Relaxed crystal structures

Pd2Au7In3 (P4/mmm), relaxed in r2SCAN:
{"group": "P4/mmm", "cell": {"a": 4.112, "c": 12.633}, "sites": [["In", "1a", 0, 0, 0], ["Au", "1c", 0.5, 0.5, 0], ["Au", "4i", 0, 0.5, 0.1723], ["In", "2h", 0.5, 0.5, 0.3463], ["Au", "2g", 0, 0, 0.3439], ["Pd", "2e", 0, 0.5, 0.5]]}

Pt2Au7In3 (P4/mmm), relaxed in r2SCAN:
{"group": "P4/mmm", "cell": {"a": 4.1, "c": 12.72}, "sites": [["In", "1a", 0, 0, 0], ["Au", "1c", 0.5, 0.5, 0], ["Au", "4i", 0, 0.5, 0.1718], ["In", "2h", 0.5, 0.5, 0.345], ["Au", "2g", 0, 0, 0.3419], ["Pt", "2e", 0, 0.5, 0.5]]}

Pt2Ag2Au5In3 (P4/mmm), relaxed in r2SCAN:
{"group": "P4/mmm", "cell": {"a": 4.136, "c": 12.476}, "sites": [["In", "1a", 0, 0, 0], ["Au", "1c", 0.5, 0.5, 0], ["Au", "4i", 0, 0.5, 0.1732], ["In", "2h", 0.5, 0.5, 0.3465], ["Ag", "2g", 0, 0, 0.3409], ["Pt", "2e", 0, 0.5, 0.5]]}

Pd2Cu2Au5In3 (P4/mmm), relaxed in r2SCAN:
{"group": "P4/mmm", "cell": {"a": 4.089, "c": 12.131}, "sites": [["In", "1a", 0, 0, 0], ["Au", "1c", 0.5, 0.5, 0], ["Au", "4i", 0, 0.5, 0.1831], ["In", "2h", 0.5, 0.5, 0.3485], ["Cu", "2g", 0, 0, 0.35], ["Pd", "2e", 0, 0.5, 0.5]]}

CoCu3In2 (P63/mmc), relaxed in r2SCAN:
{"group": "P6_3/mmc", "cell": {"a": 5.05, "c": 8.012}, "sites": [["In", "4f", "1/3", "2/3", 0.0573], ["Co", "2a", 0, 0, 0], ["Cu", "6h", 0.8319, 0.6638, 0.25]]}

Pd2Au7In3 (P4/mmm), relaxed in r2SCAN:
{"group": "P4/mmm", "cell": {"a": 4.054, "c": 12.981}, "sites": [["In", "1a", 0, 0, 0], ["Au", "1c", 0.5, 0.5, 0], ["Au", "4i", 0, 0.5, 0.1714], ["In", "2h", 0.5, 0.5, 0.3315], ["Pd", "2g", 0, 0, 0.3419], ["Au", "2e", 0, 0.5, 0.5]]}
